Relaxed structures from a DFT study of the ligand transfer F* + BCl3 → Cl* + BFCl2, which hands Cl to a top Al atom (originally bonded to 5 F) on α-AlF3(01-12) at its fivefold site

They can include metastable forms and reference structures, such as a clean host or a free molecule. Learned potentials proposed many of the starting structures, and made any amorphous part.

A slab (Al48BCl3F144), relaxed in r2SCAN+rVV10 with the first 56 atoms held:
196
Lattice="13.872 0 0 0.5614 13.8607 0 0 0 25" pbc="T T F"
F 6.68 0.451 6
F 13.616 0.451 6.001
F 3.353 3.916 6
F 10.285 3.914 6.001
F 6.958 7.379 6.001
F 13.898 7.383 6
F 3.633 10.847 6
F 10.57 10.849 6
F 1.965 0.369 7.363
F 8.901 0.369 7.363
F 3.991 1.794 7.396
F 10.927 1.794 7.397
F 5.574 3.834 7.363
F 12.509 3.834 7.362
F 0.663 5.26 7.395
F 7.6 5.259 7.396
F 2.246 7.3 7.363
F 9.181 7.299 7.362
F 4.272 8.725 7.396
F 11.207 8.725 7.395
F 5.854 10.765 7.363
F 12.791 10.765 7.363
F 0.944 12.19 7.396
F 7.88 12.19 7.396
Al 0.153 0.141 7.579
Al 7.089 0.141 7.579
Al 3.762 3.606 7.579
Al 10.697 3.606 7.58
Al 0.434 7.072 7.579
Al 7.37 7.071 7.579
Al 4.042 10.536 7.579
Al 10.978 10.537 7.579
Al 3.605 0.18 7.966
Al 10.541 0.18 7.967
Al 0.277 3.646 7.966
Al 7.214 3.645 7.967
Al 3.886 7.111 7.966
Al 10.822 7.111 7.965
Al 0.559 10.576 7.966
Al 7.494 10.576 7.966
F 6.93 1.913 8.076
F 13.866 1.913 8.076
F 2.002 3.298 8.083
F 8.938 3.297 8.086
F 3.603 5.378 8.076
F 10.539 5.378 8.075
F 5.611 6.763 8.085
F 12.546 6.763 8.082
F 7.211 8.843 8.075
F 14.147 8.843 8.077
F 2.283 10.227 8.084
F 9.219 10.228 8.083
F 3.883 12.308 8.076
F 10.819 12.308 8.077
F 5.891 13.693 8.084
F 12.827 13.693 8.084
F 4.14 3.338 9.418
F 0.811 6.806 9.423
F 7.747 6.81 9.423
F 4.422 10.272 9.424
F 11.356 10.263 9.42
F 1.096 13.729 9.421
F 8.028 13.734 9.425
F 11.056 3.355 9.462
F 3.3 0.602 9.618
F 10.219 0.612 9.606
F 6.919 4.074 9.615
F 13.838 4.068 9.614
F 3.571 7.538 9.614
F 10.513 7.517 9.62
F 7.183 11.002 9.615
F 14.117 11.002 9.615
F 5.465 0.603 10.895
F 12.395 0.585 10.874
F 0.679 2.007 10.871
F 7.607 2.014 10.88
F 2.13 4.062 10.864
F 9.076 4.063 10.943
F 4.273 5.485 10.877
F 11.21 5.471 10.946
F 5.733 7.535 10.876
F 12.671 7.525 10.876
F 0.946 8.948 10.88
F 7.884 8.952 10.878
F 2.411 10.996 10.876
F 9.348 10.996 10.882
F 4.561 12.413 10.885
F 11.494 12.403 10.856
Al 0.28 0.275 11.135
Al 7.215 0.277 11.144
Al 3.878 3.744 11.134
Al 0.549 7.204 11.142
Al 7.486 7.212 11.141
Al 4.163 10.674 11.141
Al 11.098 10.666 11.136
Al 10.825 3.732 11.225
Al 10.678 0.269 11.315
Al 0.42 3.74 11.349
Al 7.351 3.75 11.349
Al 0.699 10.674 11.349
Al 3.749 0.282 11.355
Al 4.022 7.212 11.351
Al 10.958 7.205 11.361
Al 7.632 10.677 11.351
F 3.492 2.043 11.613
F 10.435 2.01 11.632
F 5.593 3.42 11.591
F 12.555 3.391 11.611
F 7.092 5.516 11.608
F 14.041 5.504 11.613
F 2.268 6.889 11.611
F 9.2 6.896 11.617
F 3.772 8.977 11.614
F 10.709 8.976 11.611
F 5.879 10.353 11.614
F 12.816 10.355 11.613
F 7.382 12.439 11.614
F 14.322 12.439 11.615
F 2.557 13.812 11.616
F 9.494 13.8 11.604
F 6.957 0.729 12.894
F 13.833 0.744 12.872
F 3.562 4.207 12.865
F 7.173 7.692 12.873
F 14.116 7.681 12.874
F 3.855 11.139 12.878
F 10.799 11.146 12.878
F 10.586 4.114 12.985
F 11.605 13.794 13.042
F 4.156 0.013 13.071
F 0.825 3.451 13.06
F 7.707 3.471 13.053
F 4.408 6.942 13.071
F 11.357 6.966 13.074
F 1.092 10.41 13.069
F 8.024 10.408 13.072
F 2.14 0.652 14.376
F 11.163 2.044 14.387
F 4.289 2.148 14.423
F 5.71 4.134 14.355
F 12.689 4.057 14.415
F 0.939 5.611 14.358
F 7.867 5.628 14.382
F 2.395 7.569 14.427
F 9.33 7.592 14.411
F 4.544 9.078 14.41
F 11.5 9.074 14.416
F 6.009 11.035 14.429
F 12.948 11.046 14.407
F 1.243 12.548 14.408
F 8.164 12.546 14.398
Al 0.409 0.424 14.512
Al 3.982 3.888 14.513
Al 0.652 7.343 14.523
Al 7.59 7.358 14.52
Al 4.265 10.813 14.527
Al 11.212 10.795 14.521
Al 7.302 0.418 14.562
F 9.074 0.61 14.616
Al 10.945 3.822 14.743
Al 10.863 0.342 14.806
Al 3.889 0.404 14.91
Al 0.562 3.87 14.899
Al 7.462 3.884 14.878
Al 4.161 7.329 14.917
Al 11.094 7.317 14.911
Al 0.844 10.795 14.909
Al 7.775 10.799 14.911
F 9.217 3.534 15.03
F 5.681 0.073 15.12
F 12.632 0.07 15.062
F 7.124 2.078 15.082
F 2.362 3.544 15.073
F 3.849 5.529 15.131
F 10.771 5.553 15.097
F 5.962 7.036 15.095
F 12.904 7.018 15.105
F 0.524 9 15.123
F 7.464 9.006 15.135
F 2.638 10.489 15.105
F 9.584 10.502 15.094
F 4.131 12.463 15.12
F 0.263 2.049 15.153
F 11.098 12.458 15.161
F 7.122 4.321 16.446
F 3.564 0.811 16.486
F 0.355 4.347 16.477
F 3.871 7.754 16.496
F 10.803 7.762 16.487
F 0.537 11.241 16.48
F 7.51 11.242 16.49
F 10.755 0.701 16.564
Cl 11.373 3.337 17.015
B 10.497 1.707 17.673
Cl 8.729 1.897 17.803
Cl 11.39 1.172 19.104

A slab (Al48BCl3F144), relaxed in r2SCAN+rVV10 with the first 56 atoms held:
196
Lattice="13.872 0 0 0.5614 13.8607 0 0 0 25" pbc="T T F"
F 6.68 0.451 6
F 13.616 0.451 6.001
F 3.353 3.916 6
F 10.285 3.914 6.001
F 6.958 7.379 6.001
F 13.898 7.383 6
F 3.633 10.847 6
F 10.57 10.849 6
F 1.965 0.369 7.363
F 8.901 0.369 7.363
F 3.991 1.794 7.396
F 10.927 1.794 7.397
F 5.574 3.834 7.363
F 12.509 3.834 7.362
F 0.663 5.26 7.395
F 7.6 5.259 7.396
F 2.246 7.3 7.363
F 9.181 7.299 7.362
F 4.272 8.725 7.396
F 11.207 8.725 7.395
F 5.854 10.765 7.363
F 12.791 10.765 7.363
F 0.944 12.19 7.396
F 7.88 12.19 7.396
Al 0.153 0.141 7.579
Al 7.089 0.141 7.579
Al 3.762 3.606 7.579
Al 10.697 3.606 7.58
Al 0.434 7.072 7.579
Al 7.37 7.071 7.579
Al 4.042 10.536 7.579
Al 10.978 10.537 7.579
Al 3.605 0.18 7.966
Al 10.541 0.18 7.967
Al 0.277 3.646 7.966
Al 7.214 3.645 7.967
Al 3.886 7.111 7.966
Al 10.822 7.111 7.965
Al 0.559 10.576 7.966
Al 7.494 10.576 7.966
F 6.93 1.913 8.076
F 13.866 1.913 8.076
F 2.002 3.298 8.083
F 8.938 3.297 8.086
F 3.603 5.378 8.076
F 10.539 5.378 8.075
F 5.611 6.763 8.085
F 12.546 6.763 8.082
F 7.211 8.843 8.075
F 14.147 8.843 8.077
F 2.283 10.227 8.084
F 9.219 10.228 8.083
F 3.883 12.308 8.076
F 10.819 12.308 8.077
F 5.891 13.693 8.084
F 12.827 13.693 8.084
F 4.142 3.338 9.418
F 0.812 6.807 9.422
F 7.746 6.808 9.425
F 4.421 10.272 9.424
F 11.355 10.264 9.421
F 1.095 13.73 9.422
F 8.028 13.732 9.422
F 11.056 3.355 9.461
F 3.297 0.602 9.617
F 10.216 0.615 9.605
F 6.922 4.073 9.618
F 13.842 4.068 9.614
F 3.573 7.537 9.615
F 10.511 7.52 9.619
F 7.183 11.001 9.615
F 14.117 11 9.616
F 5.462 0.6 10.889
F 12.394 0.587 10.874
F 0.681 2.007 10.874
F 7.608 2.013 10.878
F 2.135 4.064 10.867
F 4.277 5.484 10.878
F 11.211 5.473 10.939
F 5.735 7.533 10.878
F 12.672 7.527 10.873
F 0.947 8.949 10.883
F 7.882 8.949 10.882
F 2.41 10.996 10.879
F 9.346 10.995 10.883
F 4.56 12.412 10.884
F 11.49 12.404 10.851
F 9.076 4.061 10.951
Al 0.279 0.276 11.139
Al 7.212 0.277 11.138
Al 3.882 3.743 11.134
Al 0.55 7.205 11.141
Al 7.487 7.208 11.143
Al 4.161 10.673 11.141
Al 11.097 10.668 11.137
Al 10.828 3.734 11.223
Al 10.676 0.271 11.311
Al 0.424 3.741 11.348
Al 3.746 0.28 11.353
Al 7.353 3.746 11.355
Al 4.023 7.211 11.352
Al 10.96 7.206 11.359
Al 0.697 10.676 11.351
Al 7.631 10.675 11.351
F 3.493 2.042 11.612
F 10.435 2.012 11.631
F 5.596 3.416 11.592
F 12.558 3.392 11.609
F 7.094 5.512 11.614
F 14.041 5.505 11.611
F 2.269 6.889 11.61
F 9.202 6.894 11.616
F 3.773 8.976 11.614
F 10.708 8.977 11.611
F 5.878 10.353 11.614
F 12.814 10.356 11.614
F 7.382 12.439 11.615
F 14.319 12.44 11.615
F 2.555 13.811 11.614
F 9.49 13.804 11.602
F 6.94 0.739 12.884
F 13.838 0.736 12.879
F 3.587 4.206 12.869
F 7.175 7.679 12.878
F 14.116 7.683 12.872
F 3.855 11.136 12.88
F 10.796 11.152 12.88
F 10.593 4.125 12.979
F 11.608 13.793 13.031
F 4.144 0.005 13.069
F 0.838 3.455 13.055
F 7.692 3.461 13.068
F 4.41 6.943 13.071
F 11.359 6.967 13.071
F 1.086 10.418 13.074
F 8.022 10.403 13.072
F 2.13 0.649 14.396
F 4.291 2.138 14.407
F 11.195 2.056 14.366
F 5.724 4.109 14.429
F 12.706 4.085 14.396
F 0.954 5.615 14.35
F 7.867 5.614 14.412
F 2.397 7.577 14.424
F 9.329 7.585 14.408
F 4.543 9.076 14.42
F 11.496 9.081 14.407
F 6.005 11.031 14.427
F 12.942 11.055 14.414
F 8.161 12.538 14.393
F 1.232 12.55 14.435
Al 0.395 0.428 14.531
Al 7.297 0.406 14.54
Al 3.989 3.877 14.52
Al 0.654 7.343 14.52
Al 7.592 7.348 14.526
Al 4.261 10.811 14.53
Al 11.207 10.804 14.525
F 9.071 0.605 14.554
Al 10.969 3.827 14.73
Al 10.855 0.356 14.788
Al 3.883 0.4 14.909
Al 0.572 3.877 14.894
Al 7.487 3.863 14.904
Al 4.159 7.325 14.918
Al 11.097 7.323 14.907
Al 0.837 10.794 14.918
Al 7.77 10.79 14.91
F 12.608 0.069 15.05
F 9.243 3.507 15.013
F 5.678 0.066 15.104
F 7.164 2.045 15.133
F 0.248 2.064 15.134
F 2.369 3.533 15.069
F 3.848 5.525 15.122
F 10.77 5.557 15.095
F 5.961 7.03 15.098
F 12.906 7.016 15.101
F 0.52 8.998 15.118
F 7.465 8.999 15.137
F 2.633 10.489 15.106
F 9.581 10.505 15.096
F 4.129 12.46 15.125
F 11.086 12.472 15.165
F 3.582 0.817 16.488
F 10.616 0.822 16.515
F 7.213 4.264 16.493
F 0.387 4.357 16.472
F 3.868 7.738 16.499
F 10.807 7.779 16.479
F 0.524 11.216 16.494
F 7.5 11.237 16.487
Cl 11.365 3.434 17.017
B 11.211 1.596 17.688
Cl 12.839 0.947 18.027
Cl 10.012 1.561 18.989

A slab (Al48BCl3F144), relaxed in r2SCAN+rVV10 with the first 56 atoms held:
196
Lattice="13.872 0 0 0.5614 13.8607 0 0 0 25" pbc="T T F"
F 6.68 0.451 6
F 13.616 0.451 6.001
F 3.353 3.916 6
F 10.285 3.914 6.001
F 6.958 7.379 6.001
F 13.898 7.383 6
F 3.633 10.847 6
F 10.57 10.849 6
F 1.965 0.369 7.363
F 8.901 0.369 7.363
F 3.991 1.794 7.396
F 10.927 1.794 7.397
F 5.574 3.834 7.363
F 12.509 3.834 7.362
F 0.663 5.26 7.395
F 7.6 5.259 7.396
F 2.246 7.3 7.363
F 9.181 7.299 7.362
F 4.272 8.725 7.396
F 11.207 8.725 7.395
F 5.854 10.765 7.363
F 12.791 10.765 7.363
F 0.944 12.19 7.396
F 7.88 12.19 7.396
Al 0.153 0.141 7.579
Al 7.089 0.141 7.579
Al 3.762 3.606 7.579
Al 10.697 3.606 7.58
Al 0.434 7.072 7.579
Al 7.37 7.071 7.579
Al 4.042 10.536 7.579
Al 10.978 10.537 7.579
Al 3.605 0.18 7.966
Al 10.541 0.18 7.967
Al 0.277 3.646 7.966
Al 7.214 3.645 7.967
Al 3.886 7.111 7.966
Al 10.822 7.111 7.965
Al 0.559 10.576 7.966
Al 7.494 10.576 7.966
F 6.93 1.913 8.076
F 13.866 1.913 8.076
F 2.002 3.298 8.083
F 8.938 3.297 8.086
F 3.603 5.378 8.076
F 10.539 5.378 8.075
F 5.611 6.763 8.085
F 12.546 6.763 8.082
F 7.211 8.843 8.075
F 14.147 8.843 8.077
F 2.283 10.227 8.084
F 9.219 10.228 8.083
F 3.883 12.308 8.076
F 10.819 12.308 8.077
F 5.891 13.693 8.084
F 12.827 13.693 8.084
F 4.147 3.34 9.42
F 0.816 6.801 9.422
F 7.746 6.808 9.425
F 4.418 10.272 9.425
F 11.357 10.266 9.417
F 1.095 13.729 9.421
F 8.024 13.737 9.424
F 11.061 3.359 9.461
F 3.29 0.604 9.616
F 10.229 0.6 9.615
F 6.92 4.068 9.621
F 13.827 4.086 9.602
F 3.571 7.534 9.615
F 10.511 7.515 9.618
F 7.178 10.998 9.614
F 14.119 10.998 9.616
F 2.136 4.069 10.845
F 5.452 0.6 10.88
F 12.397 0.592 10.874
F 0.68 2.012 10.858
F 7.603 2.017 10.888
F 9.075 4.067 10.948
F 4.275 5.484 10.889
F 11.216 5.472 10.942
F 5.734 7.532 10.877
F 12.677 7.521 10.869
F 0.947 8.943 10.886
F 7.88 8.949 10.885
F 2.408 10.993 10.88
F 9.342 10.995 10.872
F 4.553 12.415 10.888
F 11.494 12.405 10.869
Al 0.271 0.274 11.137
Al 7.208 0.279 11.142
Al 3.885 3.744 11.135
Al 0.552 7.204 11.136
Al 7.488 7.209 11.144
Al 4.161 10.675 11.142
Al 11.095 10.67 11.133
Al 10.826 3.732 11.223
Al 0.423 3.743 11.304
Al 3.741 0.284 11.353
Al 10.68 0.27 11.35
Al 7.356 3.747 11.364
Al 4.024 7.215 11.351
Al 10.959 7.208 11.355
Al 0.694 10.674 11.351
Al 7.631 10.678 11.352
F 3.487 2.049 11.612
F 10.435 2.02 11.626
F 5.594 3.424 11.61
F 12.568 3.398 11.612
F 7.093 5.512 11.615
F 14.052 5.499 11.616
F 2.27 6.886 11.612
F 9.202 6.892 11.617
F 3.771 8.976 11.617
F 10.707 8.975 11.595
F 12.814 10.349 11.608
F 5.875 10.353 11.613
F 7.377 12.44 11.611
F 14.32 12.438 11.618
F 2.548 13.82 11.613
F 9.485 13.807 11.607
F 6.886 0.739 12.874
F 13.843 0.754 12.877
F 3.555 4.204 12.88
F 7.167 7.675 12.878
F 14.117 7.652 12.88
F 3.854 11.14 12.88
F 10.786 11.128 12.866
F 0.881 3.468 13.016
F 10.591 4.127 12.977
F 4.109 0.022 13.079
F 7.713 3.474 13.081
F 4.407 6.941 13.073
F 11.371 6.987 13.062
F 1.087 10.394 13.068
F 8.015 10.409 13.072
F 11.65 13.829 13.058
F 9.049 0.637 14.353
F 11.224 2.097 14.382
F 4.228 2.154 14.425
F 5.717 4.099 14.421
F 12.734 4.134 14.351
F 7.867 5.622 14.424
F 2.388 7.56 14.411
F 9.323 7.604 14.395
F 4.537 9.078 14.417
F 11.497 9.08 14.412
F 6.002 11.034 14.429
F 12.946 11.032 14.405
F 1.211 12.54 14.383
F 8.15 12.543 14.418
Al 0.358 0.409 14.529
Al 7.313 0.421 14.523
F 2.098 0.639 14.462
Al 3.985 3.889 14.528
F 0.946 5.603 14.487
Al 0.648 7.366 14.532
Al 7.588 7.355 14.527
Al 4.261 10.817 14.53
Al 11.199 10.809 14.516
Al 10.98 3.841 14.728
Al 0.57 3.84 14.764
Al 3.879 0.398 14.929
Al 10.804 0.393 14.892
Al 7.498 3.864 14.92
Al 4.161 7.335 14.913
Al 11.084 7.34 14.897
Al 0.831 10.804 14.906
Al 7.772 10.797 14.919
F 10.769 5.581 15.036
F 5.675 0.098 15.088
F 12.621 0.099 15.127
F 0.235 2.099 15.085
F 7.177 2.057 15.138
F 9.265 3.543 15.084
F 2.327 3.584 15.122
F 3.842 5.53 15.132
F 5.953 7.029 15.099
F 12.906 7.022 15.111
F 0.528 9.004 15.137
F 7.448 9 15.135
F 2.631 10.495 15.095
F 9.571 10.481 15.089
F 11.071 12.448 15.104
F 4.13 12.462 15.138
F 10.431 0.729 16.473
F 3.599 0.825 16.51
F 0.226 4.273 16.476
F 7.173 4.285 16.494
F 3.845 7.743 16.492
F 10.802 7.759 16.48
F 0.546 11.238 16.483
F 7.489 11.221 16.5
Cl 11.486 3.526 17.009
B 13.296 3.861 17.703
Cl 0.099 2.327 18.305
Cl 13.259 5.263 18.782
